Relaxed structures from a DFT study of one He atom in hydrogenated amorphous silicon carbonitride (SiCN:H) with 39% H (modelled as Si36N22C28H54)

They can include metastable forms, forms that only their symmetry keeps from distorting, and reference structures, such as a clean host or a free molecule. Many lattices were held, and may come from another functional. Learned potentials proposed many of the starting structures, and made any amorphous part.

A cell of the film with one added He (28 C, 54 H, 1 He, 22 N and 36 Si atoms), relaxed in r2SCAN+rVV10:
141
Lattice="11.2074 -0.1609 0 -0.1613 11.5685 -0.4409 -0.002 -0.445 11.0987" pbc="T T T"
C 0.991 7.959 -0.187
C 5.537 8.335 -0.246
Si 3.722 2.131 -0.01
H 0.083 8.507 0.107
N 3.324 3.815 0.237
N 8.121 6.808 0.196
He 0.049 4.798 0.31
N 6.533 10.946 0.252
C 5.619 2.375 0.354
Si 4.646 6.843 0.416
Si 7.445 5.251 0.555
H 6.261 0.286 0.74
N 5.696 5.447 0.709
H 1.517 7.619 0.7
H 10.062 10.596 0.701
N 9.053 10.545 0.82
Si 2.855 11.015 0.854
H 8.549 7.29 0.982
Si 5.793 9.633 1.015
Si 4.865 3.978 1.084
H 5.892 1.799 1.248
N 3.19 1.18 1.336
H 0.634 11.246 1.428
N 4.287 10.219 1.675
H 3.016 8.071 1.76
H 0.359 2.185 1.911
C 3.675 7.223 1.941
N 7.055 9.087 2.05
C 1.417 10.722 1.983
H 1.127 9.667 2.074
C 8.084 4.647 2.204
H 9.178 4.595 2.243
H 3.061 6.346 2.177
H 7.702 3.636 2.411
Si 8.557 9.865 2.371
H 0.554 4.721 2.557
H 6.895 8.237 2.586
H 10.445 10.982 2.617
H 9.514 8.765 2.69
C 4.267 3.608 2.786
H 4.281 7.471 2.809
Si 3.484 1.912 2.946
H 3.545 4.394 3.04
H 7.74 5.296 3.02
H 5.752 1.231 3.329
Si 4.471 10.713 3.346
Si 0.464 2.51 3.36
N 0.492 4.231 3.443
H 5.049 3.637 3.546
C 4.8 0.951 3.8
H 1.289 7.204 3.765
H 5.795 7.436 3.867
N 8.484 10.838 3.92
H 9.418 2.134 4.004
C 1.999 1.732 4.107
Si 1.762 -0.185 4.176
N 10.304 1.687 4.245
H 3.875 6.095 4.161
N 5.823 10.072 4.307
N 2.984 10.507 4.263
Si 10.23 -0.047 4.361
H 7.184 1.902 4.688
C 1.348 6.812 4.792
N 0.239 11.129 4.843
H 5.165 4.691 4.936
Si 0.563 5.104 4.93
H 9.432 5.729 4.971
Si 5.749 8.449 4.959
Si 7.13 11.072 5.025
Si 3.166 6.778 5.24
H 8.201 8.197 5.312
H 0.782 7.514 5.42
Si 5.016 1.271 5.616
C 6.874 1.355 5.588
C 10.058 5.124 5.639
H 9.592 4.138 5.736
C 4.048 8.369 5.785
Si 2.235 2.529 5.857
C 7.336 7.946 5.943
Si 3.419 10.164 5.895
N 1.566 4.144 5.971
H 7.324 4.558 6.043
H 7.282 6.853 6.036
C 4.047 2.642 6.445
Si 4.899 4.374 6.356
H 9.541 1.901 6.567
H 10.05 5.599 6.627
N 4.697 -0.097 6.723
H 0.198 2.157 6.897
C 6.73 4.149 6.872
C 3.694 5.798 6.852
C 7.309 10.65 6.918
Si 0.757 -0.135 6.995
C 1.152 1.667 7.14
Si 7.249 2.343 7.123
C 2.079 10.415 7.164
H 1.636 9.427 7.319
Si 2.08 5.008 7.393
Si 4.207 7.497 7.411
H 10.155 9.713 7.436
C 8.999 1.868 7.519
H 1.11 6.114 7.643
Si 7.204 8.859 7.57
C 10.349 10.775 7.648
H 6.994 4.741 7.755
Si 5.871 -0.174 8.017
N 5.687 8.124 8.043
Si 8.853 0.119 8.227
Si 4.468 2.274 8.276
H 9.54 2.476 8.254
C 6.168 1.595 8.462
H 0.715 8.779 8.737
H 10.79 10.776 8.661
Si 1.6 2.255 8.833
N 2.051 3.953 8.785
N 3.281 8.115 8.791
Si 2.974 11.02 8.775
N 4.667 3.854 8.954
C 4.788 10.586 8.986
H 6.959 6.231 9.164
H 9.139 8.58 9.237
H 5.586 4.095 9.311
C 8.063 8.809 9.33
C 3.153 1.315 9.353
H 7.978 4.063 9.367
Si 4.82 8.776 9.379
H 3.295 6.611 9.663
Si 1.846 8.609 9.677
H 0.481 2.051 9.799
Si 3.314 4.319 9.913
C 8.386 0.445 10.064
Si 6.998 1.861 10.133
Si 7.225 7.313 10.148
H 5.169 -0.362 10.298
C 7.919 3.533 10.327
N 2.389 10.168 10.288
N 3.452 5.907 10.388
H 0.659 6.626 10.361
H 9.294 0.911 10.488
Si 8.019 10.376 10.53
H 8.972 3.299 10.555

A cell of the film with one added He (28 C, 54 H, 1 He, 22 N and 36 Si atoms), relaxed in r2SCAN+rVV10:
141
Lattice="11.2074 -0.1609 0 -0.1613 11.5685 -0.4409 -0.002 -0.445 11.0987" pbc="T T T"
C 1.001 7.96 -0.173
C 5.536 8.335 -0.244
Si 3.718 2.13 -0.008
H 0.082 8.497 0.108
N 3.321 3.815 0.237
N 8.117 6.808 0.204
N 6.532 10.945 0.254
C 5.614 2.374 0.357
Si 4.645 6.843 0.418
Si 7.441 5.25 0.56
H 6.261 0.286 0.743
N 5.692 5.445 0.712
H 1.529 7.648 0.722
H 10.061 10.594 0.704
N 9.053 10.545 0.823
Si 2.853 11.014 0.856
H 8.542 7.29 0.992
Si 5.791 9.634 1.018
Si 4.861 3.978 1.086
N 3.186 1.179 1.338
H 5.885 1.798 1.252
H 0.632 11.245 1.431
N 4.286 10.219 1.677
H 3.025 8.074 1.773
H 0.358 2.175 1.911
C 3.68 7.222 1.946
C 1.416 10.721 1.986
N 7.054 9.088 2.053
H 1.125 9.666 2.077
C 8.079 4.645 2.21
H 9.174 4.594 2.248
H 3.064 6.348 2.182
H 7.699 3.634 2.415
Si 8.556 9.865 2.375
H 0.548 4.713 2.543
H 6.893 8.239 2.59
H 10.444 10.983 2.62
H 9.513 8.766 2.694
C 4.262 3.608 2.788
H 4.294 7.463 2.811
Si 3.482 1.911 2.947
H 3.539 4.393 3.041
H 7.734 5.293 3.026
H 5.752 1.231 3.332
Si 4.47 10.713 3.349
Si 0.464 2.507 3.359
N 0.501 4.228 3.433
H 5.045 3.638 3.547
C 4.799 0.951 3.802
H 1.301 7.204 3.756
H 5.798 7.436 3.871
N 8.483 10.839 3.923
H 9.419 2.135 4.006
C 1.998 1.73 4.109
Si 1.762 -0.186 4.179
N 10.304 1.689 4.247
H 3.886 6.095 4.163
N 5.823 10.073 4.309
N 2.983 10.507 4.265
Si 10.229 -0.045 4.364
H 7.183 1.903 4.692
C 1.356 6.812 4.782
N 0.237 11.129 4.846
H 5.168 4.686 4.938
Si 0.568 5.106 4.919
H 9.438 5.725 4.925
Si 5.751 8.45 4.962
Si 7.13 11.073 5.028
Si 3.172 6.778 5.239
H 8.203 8.199 5.317
H 0.788 7.514 5.409
Si 5.014 1.271 5.619
C 6.872 1.356 5.592
C 10.058 5.136 5.612
H 9.592 4.152 5.729
C 4.05 8.369 5.787
Si 2.233 2.53 5.858
C 7.338 7.947 5.947
Si 3.418 10.164 5.897
N 1.565 4.146 5.967
H 7.326 4.557 6.047
H 7.284 6.854 6.039
C 4.046 2.642 6.447
Si 4.9 4.373 6.358
H 9.54 1.902 6.571
H 10.042 5.636 6.587
N 4.695 -0.097 6.726
H 0.196 2.158 6.897
C 6.73 4.149 6.875
C 3.696 5.798 6.851
C 7.308 10.651 6.922
Si 0.756 -0.134 6.997
C 1.149 1.669 7.142
Si 7.247 2.342 7.127
C 2.077 10.415 7.167
H 1.634 9.427 7.322
Si 2.081 5.01 7.389
Si 4.207 7.497 7.412
H 10.154 9.714 7.439
C 8.998 1.868 7.523
H 1.115 6.121 7.635
Si 7.204 8.859 7.573
C 10.349 10.776 7.651
H 6.993 4.741 7.759
Si 5.869 -0.174 8.02
N 5.687 8.124 8.046
Si 8.852 0.119 8.23
Si 4.466 2.273 8.278
H 9.538 2.476 8.258
C 6.166 1.595 8.466
H 0.714 8.771 8.741
H 10.79 10.777 8.664
Si 1.597 2.258 8.834
N 2.049 3.957 8.783
N 3.28 8.114 8.793
Si 2.971 11.02 8.777
N 4.665 3.854 8.955
He 10.221 5.164 9.043
C 4.785 10.586 8.989
H 6.963 6.231 9.167
H 9.139 8.58 9.24
H 5.584 4.093 9.314
C 8.064 8.809 9.334
C 3.15 1.316 9.354
H 7.966 4.059 9.373
Si 4.819 8.776 9.381
H 3.296 6.611 9.664
Si 1.846 8.606 9.68
H 0.479 2.06 9.801
Si 3.312 4.32 9.913
C 8.384 0.444 10.067
Si 6.995 1.859 10.138
Si 7.225 7.312 10.152
H 5.167 -0.362 10.301
C 7.914 3.531 10.334
N 2.386 10.167 10.29
N 3.453 5.908 10.389
H 0.688 6.608 10.394
H 9.292 0.912 10.491
Si 8.019 10.376 10.534
H 8.97 3.301 10.557

A cell of the film with one added He (28 C, 54 H, 1 He, 22 N and 36 Si atoms), relaxed in r2SCAN+rVV10:
141
Lattice="11.2074 -0.1609 0 -0.1613 11.5685 -0.4409 -0.002 -0.445 11.0987" pbc="T T T"
C 0.994 7.952 -0.188
C 5.538 8.332 -0.249
Si 3.72 2.127 -0.011
H 0.081 8.494 0.1
N 3.324 3.812 0.234
N 8.121 6.807 0.185
N 6.548 10.941 0.264
C 5.617 2.369 0.356
Si 4.645 6.841 0.413
Si 7.443 5.258 0.567
H 6.258 0.273 0.718
N 5.692 5.445 0.707
H 1.52 7.624 0.702
H 10.072 10.529 0.687
N 9.064 10.506 0.809
Si 2.856 11.01 0.851
H 8.549 7.296 0.967
Si 5.796 9.628 1.016
Si 4.863 3.976 1.083
H 5.886 1.792 1.25
N 3.186 1.176 1.334
H 0.633 11.232 1.426
N 4.29 10.218 1.672
H 3.017 8.073 1.759
He 8.419 1.743 1.927
H 0.33 2.169 1.928
C 3.675 7.223 1.938
C 1.419 10.712 1.981
N 7.055 9.075 2.052
H 1.134 9.656 2.074
C 8.062 4.729 2.249
H 3.06 6.348 2.174
H 9.144 4.553 2.281
Si 8.558 9.853 2.369
H 7.567 3.804 2.572
H 0.519 4.713 2.552
H 6.892 8.225 2.586
H 10.448 11.028 2.606
H 9.521 8.763 2.7
C 4.257 3.608 2.784
H 4.284 7.468 2.805
Si 3.481 1.909 2.943
H 3.528 4.39 3.028
H 7.814 5.496 2.994
H 5.753 1.233 3.326
Si 4.473 10.713 3.343
Si 0.457 2.507 3.372
N 0.49 4.228 3.442
H 5.032 3.643 3.551
C 4.801 0.951 3.798
H 1.293 7.2 3.76
H 5.793 7.434 3.864
N 8.486 10.838 3.912
C 1.998 1.727 4.106
H 9.425 2.156 4.069
Si 1.762 -0.191 4.173
H 3.881 6.091 4.158
N 10.309 1.697 4.286
N 5.824 10.071 4.304
N 2.987 10.506 4.26
Si 10.23 -0.039 4.364
H 7.185 1.902 4.687
C 1.352 6.809 4.788
N 0.239 11.121 4.84
H 5.173 4.686 4.937
Si 0.565 5.103 4.929
H 9.434 5.731 4.976
Si 5.75 8.448 4.954
Si 7.133 11.07 5.021
Si 3.17 6.775 5.236
H 8.202 8.194 5.307
H 0.788 7.513 5.415
Si 5.018 1.269 5.615
C 6.877 1.354 5.587
C 10.063 5.129 5.644
H 9.596 4.144 5.75
C 4.05 8.366 5.781
Si 2.237 2.525 5.856
C 7.336 7.944 5.937
Si 3.421 10.162 5.892
N 1.568 4.141 5.966
H 7.281 6.85 6.03
H 7.33 4.558 6.05
C 4.05 2.639 6.444
Si 4.903 4.371 6.357
H 9.548 1.902 6.576
H 10.061 5.609 6.629
N 4.699 -0.099 6.722
C 3.697 5.795 6.849
H 0.2 2.152 6.893
C 6.734 4.146 6.876
C 7.311 10.648 6.914
Si 0.759 -0.14 6.992
C 1.153 1.662 7.138
Si 7.252 2.339 7.124
C 2.081 10.412 7.162
H 1.64 9.423 7.316
Si 2.083 5.005 7.389
Si 4.208 7.495 7.407
H 10.158 9.708 7.436
C 9.001 1.865 7.525
H 1.114 6.112 7.639
Si 7.205 8.856 7.563
C 10.352 10.771 7.646
H 6.997 4.733 7.763
Si 5.874 -0.176 8.016
N 5.688 8.123 8.039
Si 8.855 0.114 8.226
Si 4.47 2.27 8.276
H 9.537 2.472 8.264
C 6.171 1.593 8.464
H 0.716 8.774 8.734
H 10.794 10.775 8.659
Si 1.601 2.251 8.831
N 2.052 3.95 8.781
N 3.282 8.112 8.788
Si 2.975 11.016 8.773
N 4.668 3.852 8.952
C 4.791 10.583 8.987
H 6.95 6.223 9.157
H 9.139 8.568 9.228
H 5.587 4.091 9.312
C 8.064 8.801 9.32
C 3.155 1.311 9.351
H 8.001 4.056 9.398
Si 4.821 8.773 9.376
H 3.296 6.607 9.657
Si 1.846 8.603 9.674
H 0.484 2.05 9.799
Si 3.315 4.315 9.91
C 8.388 0.434 10.063
Si 7 1.854 10.139
Si 7.222 7.307 10.137
H 5.169 -0.362 10.298
N 2.39 10.163 10.285
C 7.927 3.522 10.356
N 3.453 5.905 10.383
H 0.669 6.61 10.367
H 9.296 0.902 10.486
Si 8.027 10.361 10.527
H 8.978 3.285 10.595

A cell of the film with one added He (28 C, 54 H, 1 He, 22 N and 36 Si atoms), relaxed in r2SCAN+rVV10:
141
Lattice="11.2074 -0.1609 0 -0.1613 11.5685 -0.4409 -0.002 -0.445 11.0987" pbc="T T T"
C 1 7.961 -0.184
C 5.538 8.334 -0.245
Si 3.721 2.13 -0.009
H 0.089 8.506 0.107
N 3.324 3.814 0.236
N 8.118 6.808 0.203
N 6.532 10.945 0.25
C 5.618 2.376 0.356
Si 4.646 6.843 0.418
Si 7.442 5.25 0.557
H 6.263 0.287 0.744
N 5.693 5.446 0.713
H 1.53 7.636 0.705
H 10.061 10.604 0.705
N 9.053 10.55 0.822
Si 2.855 11.014 0.855
H 8.524 7.297 0.997
Si 5.793 9.634 1.016
Si 4.862 3.978 1.086
N 3.189 1.179 1.337
H 5.891 1.8 1.25
H 0.632 11.239 1.431
N 4.288 10.219 1.676
H 3.02 8.073 1.768
H 0.351 2.175 1.917
C 3.677 7.223 1.944
C 1.418 10.718 1.985
He 10.621 6.541 2.058
N 7.056 9.091 2.051
H 1.131 9.662 2.077
H 9.16 4.503 2.227
C 8.072 4.629 2.205
H 3.062 6.348 2.18
H 7.627 3.647 2.427
Si 8.557 9.871 2.374
H 0.467 4.711 2.552
H 6.892 8.247 2.596
H 10.446 10.99 2.619
H 9.515 8.778 2.697
C 4.261 3.608 2.787
H 4.287 7.467 2.811
Si 3.483 1.91 2.947
H 3.533 4.391 3.035
H 7.783 5.305 3.02
H 5.753 1.232 3.33
Si 4.473 10.713 3.348
Si 0.467 2.505 3.364
N 0.512 4.225 3.44
H 5.039 3.642 3.551
C 4.801 0.951 3.801
H 1.303 7.209 3.766
H 5.8 7.437 3.869
N 8.484 10.842 3.923
H 9.421 2.136 4.014
C 2 1.728 4.11
Si 1.763 -0.189 4.179
H 3.884 6.095 4.163
N 10.306 1.689 4.255
N 5.825 10.073 4.308
N 2.986 10.505 4.264
Si 10.231 -0.045 4.366
H 7.184 1.903 4.69
C 1.357 6.813 4.791
N 0.239 11.126 4.846
H 5.168 4.687 4.938
Si 0.57 5.106 4.924
H 9.441 5.74 4.946
Si 5.753 8.45 4.961
Si 7.131 11.074 5.028
Si 3.173 6.778 5.241
H 8.206 8.2 5.316
H 0.791 7.514 5.42
Si 5.016 1.271 5.618
C 6.874 1.357 5.591
C 10.061 5.135 5.621
H 9.591 4.151 5.72
C 4.053 8.368 5.787
Si 2.235 2.528 5.859
C 7.34 7.948 5.945
Si 3.421 10.163 5.896
N 1.566 4.144 5.969
H 7.326 4.558 6.046
H 7.287 6.854 6.037
C 4.048 2.642 6.447
Si 4.9 4.373 6.358
H 9.542 1.904 6.569
H 10.048 5.617 6.606
N 4.698 -0.097 6.725
H 0.198 2.156 6.898
C 6.731 4.149 6.875
C 3.696 5.797 6.853
C 7.31 10.651 6.921
Si 0.759 -0.135 6.997
C 1.152 1.667 7.142
Si 7.249 2.343 7.125
C 2.08 10.414 7.165
H 1.637 9.426 7.32
Si 2.08 5.008 7.391
Si 4.21 7.496 7.412
H 10.156 9.714 7.44
C 9 1.869 7.521
H 1.111 6.114 7.64
Si 7.207 8.859 7.572
C 10.351 10.776 7.651
H 6.994 4.742 7.758
Si 5.871 -0.174 8.019
N 5.69 8.123 8.045
Si 8.854 0.12 8.229
Si 4.468 2.273 8.278
H 9.539 2.478 8.256
C 6.168 1.595 8.464
H 0.717 8.776 8.735
H 10.792 10.779 8.664
Si 1.6 2.255 8.834
N 2.051 3.954 8.784
N 3.283 8.114 8.791
Si 2.974 11.02 8.776
N 4.667 3.854 8.955
C 4.788 10.586 8.987
H 6.965 6.231 9.165
H 9.141 8.58 9.241
H 5.586 4.094 9.313
C 8.065 8.809 9.334
C 3.153 1.315 9.354
H 7.973 4.065 9.368
Si 4.822 8.776 9.38
H 3.297 6.611 9.663
Si 1.848 8.608 9.675
H 0.482 2.055 9.802
Si 3.314 4.319 9.913
C 8.387 0.446 10.065
Si 6.999 1.862 10.136
Si 7.225 7.312 10.15
H 5.17 -0.362 10.299
C 7.918 3.535 10.328
N 2.389 10.167 10.288
N 3.454 5.907 10.388
H 0.671 6.616 10.378
H 9.295 0.913 10.49
Si 8.02 10.377 10.532
H 8.974 3.305 10.553

A cell of the film with one added He (28 C, 54 H, 1 He, 22 N and 36 Si atoms), relaxed in r2SCAN+rVV10:
141
Lattice="11.2074 -0.1609 0 -0.1613 11.5685 -0.4409 -0.002 -0.445 11.0987" pbc="T T T"
C 5.532 8.34 -0.265
C 0.988 7.963 -0.2
Si 3.723 2.136 -0.029
H 0.076 8.507 0.089
N 3.324 3.821 0.219
N 8.118 6.817 0.18
N 6.521 10.953 0.229
C 5.62 2.384 0.334
Si 4.643 6.848 0.397
Si 7.444 5.259 0.538
H 6.255 0.295 0.729
N 5.695 5.453 0.69
H 1.514 7.633 0.69
H 10.051 10.636 0.691
N 9.044 10.558 0.806
Si 2.853 11.021 0.837
H 8.548 7.299 0.966
Si 5.786 9.64 0.995
Si 4.866 3.985 1.064
H 5.895 1.81 1.229
N 3.197 1.185 1.318
H 0.631 11.27 1.415
H 3.013 8.072 1.745
N 4.28 10.221 1.658
H 0.421 2.187 1.854
C 3.673 7.225 1.923
N 7.047 9.097 2.029
C 1.412 10.737 1.966
H 1.114 9.684 2.05
H 9.18 4.599 2.221
C 8.085 4.657 2.188
H 3.06 6.347 2.158
H 7.698 3.65 2.4
Si 8.556 9.862 2.355
H 0.624 4.706 2.516
H 6.889 8.242 2.559
H 10.432 10.867 2.617
H 9.488 8.738 2.666
C 4.274 3.611 2.768
H 4.28 7.47 2.791
Si 3.494 1.913 2.927
H 3.554 4.395 3.029
H 7.749 5.311 3.003
H 5.761 1.226 3.312
Si 0.486 2.499 3.308
Si 4.471 10.713 3.329
N 0.507 4.22 3.399
H 5.061 3.638 3.524
C 4.807 0.95 3.781
H 9.423 2.062 3.844
H 1.268 7.199 3.751
H 5.789 7.434 3.85
N 8.48 10.829 3.909
N 10.308 1.648 4.141
C 2.009 1.732 4.088
H 3.859 6.096 4.141
Si 1.768 -0.179 4.161
N 2.985 10.509 4.245
Si 10.233 -0.079 4.331
N 5.819 10.071 4.293
H 7.188 1.902 4.671
C 1.33 6.801 4.775
N 0.242 11.133 4.827
H 5.16 4.697 4.917
Si 0.56 5.083 4.895
Si 5.742 8.448 4.942
H 9.44 5.766 5.046
Si 7.128 11.071 5.011
Si 3.153 6.778 5.223
H 8.192 8.198 5.295
H 0.761 7.496 5.406
H 9.559 4.045 5.452
Si 5.018 1.272 5.598
C 6.875 1.356 5.571
C 10.039 5.022 5.584
Si 2.24 2.529 5.836
C 4.038 8.369 5.766
N 1.572 4.141 5.944
C 7.328 7.949 5.928
Si 3.417 10.167 5.878
H 7.324 4.563 6.026
H 7.275 6.855 6.025
Si 4.896 4.378 6.336
C 4.049 2.644 6.426
H 9.536 1.903 6.541
H 10.008 5.267 6.65
N 4.696 -0.094 6.706
C 3.687 5.8 6.834
H 0.199 2.163 6.876
C 6.727 4.154 6.853
C 7.308 10.655 6.903
Si 0.756 -0.128 6.978
C 1.153 1.672 7.12
Si 7.248 2.348 7.103
C 2.076 10.42 7.147
He 10.181 7.502 7.179
H 1.633 9.432 7.302
Si 2.075 5.008 7.369
Si 4.2 7.5 7.392
C 8.998 1.873 7.496
H 10.163 9.729 7.455
H 1.098 6.108 7.614
Si 7.198 8.864 7.553
C 10.352 10.795 7.64
H 6.99 4.744 7.737
Si 5.869 -0.17 8.001
N 5.68 8.129 8.023
Si 8.852 0.127 8.21
H 9.544 2.484 8.226
Si 4.468 2.278 8.258
C 6.168 1.6 8.444
H 0.712 8.793 8.726
H 10.798 10.823 8.651
Si 1.599 2.259 8.814
N 2.047 3.958 8.765
N 3.274 8.119 8.773
Si 2.971 11.024 8.758
N 4.664 3.859 8.935
C 4.784 10.59 8.968
H 6.958 6.239 9.146
H 9.133 8.592 9.225
C 3.152 1.32 9.334
H 5.583 4.101 9.291
C 8.056 8.818 9.316
H 7.978 4.072 9.351
Si 4.814 8.781 9.36
H 3.291 6.616 9.644
Si 1.841 8.614 9.662
H 0.479 2.056 9.779
Si 3.311 4.323 9.894
C 8.384 0.453 10.047
Si 7 1.869 10.115
Si 7.221 7.321 10.132
H 5.166 -0.36 10.281
C 7.921 3.541 10.31
N 2.387 10.173 10.272
N 3.45 5.912 10.368
H 0.662 6.622 10.355
H 9.293 0.917 10.473
H 8.976 3.311 10.537
Si 8.011 10.385 10.514

A cell of the film with one added He (28 C, 54 H, 1 He, 22 N and 36 Si atoms), relaxed in r2SCAN+rVV10:
141
Lattice="11.2074 -0.1609 0 -0.1613 11.5685 -0.4409 -0.002 -0.445 11.0987" pbc="T T T"
C 0.993 7.966 -0.171
C 5.532 8.34 -0.232
Si 3.715 2.135 0.005
H 0.083 8.512 0.122
N 8.112 6.814 0.216
N 3.317 3.82 0.251
N 6.527 10.952 0.265
C 5.612 2.381 0.37
Si 4.64 6.849 0.431
Si 7.436 5.256 0.573
N 5.687 5.452 0.726
H 1.522 7.639 0.717
H 10.056 10.602 0.717
H 6.256 0.292 0.756
N 9.048 10.554 0.835
Si 2.85 11.018 0.868
H 8.518 7.304 1.009
Si 5.788 9.64 1.029
Si 4.857 3.984 1.1
H 5.885 1.805 1.264
N 3.183 1.184 1.35
H 0.627 11.24 1.443
N 4.282 10.225 1.69
H 3.013 8.079 1.778
H 0.349 2.175 1.929
C 3.671 7.23 1.957
C 1.414 10.721 1.998
He 10.604 6.538 2.111
N 7.05 9.095 2.065
H 1.129 9.665 2.091
C 8.062 4.641 2.224
H 3.056 6.354 2.192
H 9.151 4.52 2.254
H 7.619 3.66 2.447
Si 8.551 9.877 2.387
H 0.569 4.711 2.559
H 6.885 8.253 2.611
H 10.443 11.007 2.631
H 9.512 8.786 2.712
C 4.254 3.614 2.801
H 4.279 7.475 2.824
Si 3.477 1.915 2.96
H 3.525 4.396 3.047
H 7.766 5.32 3.035
H 5.748 1.238 3.344
Si 0.459 2.51 3.376
N 0.495 4.23 3.449
Si 4.467 10.719 3.361
H 5.03 3.649 3.566
C 4.796 0.957 3.815
H 1.297 7.212 3.777
H 5.794 7.443 3.882
N 8.479 10.851 3.935
H 9.416 2.149 4.035
C 1.994 1.733 4.123
Si 1.757 -0.183 4.191
H 3.878 6.099 4.175
N 10.301 1.7 4.271
N 5.82 10.079 4.322
N 2.98 10.511 4.277
Si 10.226 -0.035 4.379
H 7.179 1.91 4.704
C 1.351 6.816 4.801
Si 0.564 5.108 4.935
N 0.233 11.133 4.859
H 5.164 4.692 4.951
H 9.433 5.732 4.965
Si 5.747 8.456 4.974
Si 7.126 11.08 5.041
Si 3.168 6.782 5.254
H 8.2 8.206 5.329
H 0.783 7.516 5.429
Si 5.011 1.277 5.631
C 6.869 1.363 5.604
C 10.057 5.13 5.638
H 9.591 4.145 5.741
C 4.047 8.374 5.8
Si 2.23 2.533 5.872
Si 3.415 10.169 5.91
N 1.563 4.149 5.981
H 7.282 6.86 6.05
C 7.335 7.954 5.958
H 7.322 4.566 6.063
Si 4.896 4.378 6.372
C 4.043 2.647 6.461
H 9.537 1.909 6.583
H 10.049 5.611 6.622
N 4.692 -0.091 6.738
H 0.193 2.161 6.91
C 6.726 4.155 6.89
C 3.691 5.802 6.866
C 7.305 10.657 6.934
Si 0.753 -0.13 7.01
Si 7.244 2.349 7.139
C 1.146 1.672 7.155
C 2.075 10.42 7.178
H 1.632 9.432 7.333
Si 2.076 5.013 7.404
Si 4.205 7.502 7.425
C 8.994 1.875 7.535
H 10.15 9.719 7.453
Si 7.201 8.865 7.585
H 1.107 6.121 7.653
C 10.345 10.782 7.664
H 6.988 4.746 7.774
Si 5.866 -0.168 8.032
N 5.685 8.129 8.058
Si 8.849 0.126 8.242
Si 4.463 2.279 8.292
H 9.534 2.483 8.27
C 6.163 1.601 8.478
H 0.711 8.782 8.749
H 10.786 10.784 8.677
Si 1.595 2.261 8.848
N 2.046 3.96 8.797
N 3.277 8.12 8.804
Si 2.969 11.025 8.789
N 4.662 3.86 8.97
C 4.783 10.591 9.001
H 6.959 6.236 9.178
H 5.581 4.1 9.327
H 9.135 8.586 9.253
C 8.06 8.815 9.347
C 3.148 1.32 9.367
H 7.977 4.069 9.386
Si 4.816 8.782 9.393
H 3.291 6.617 9.677
Si 1.842 8.613 9.688
H 0.476 2.061 9.815
Si 3.308 4.324 9.927
C 8.381 0.452 10.079
Si 6.994 1.867 10.15
Si 7.22 7.318 10.163
H 5.164 -0.356 10.313
C 7.915 3.539 10.346
N 2.383 10.172 10.301
N 3.448 5.913 10.402
H 0.661 6.623 10.39
H 9.29 0.917 10.503
Si 8.015 10.383 10.545
H 8.969 3.307 10.578
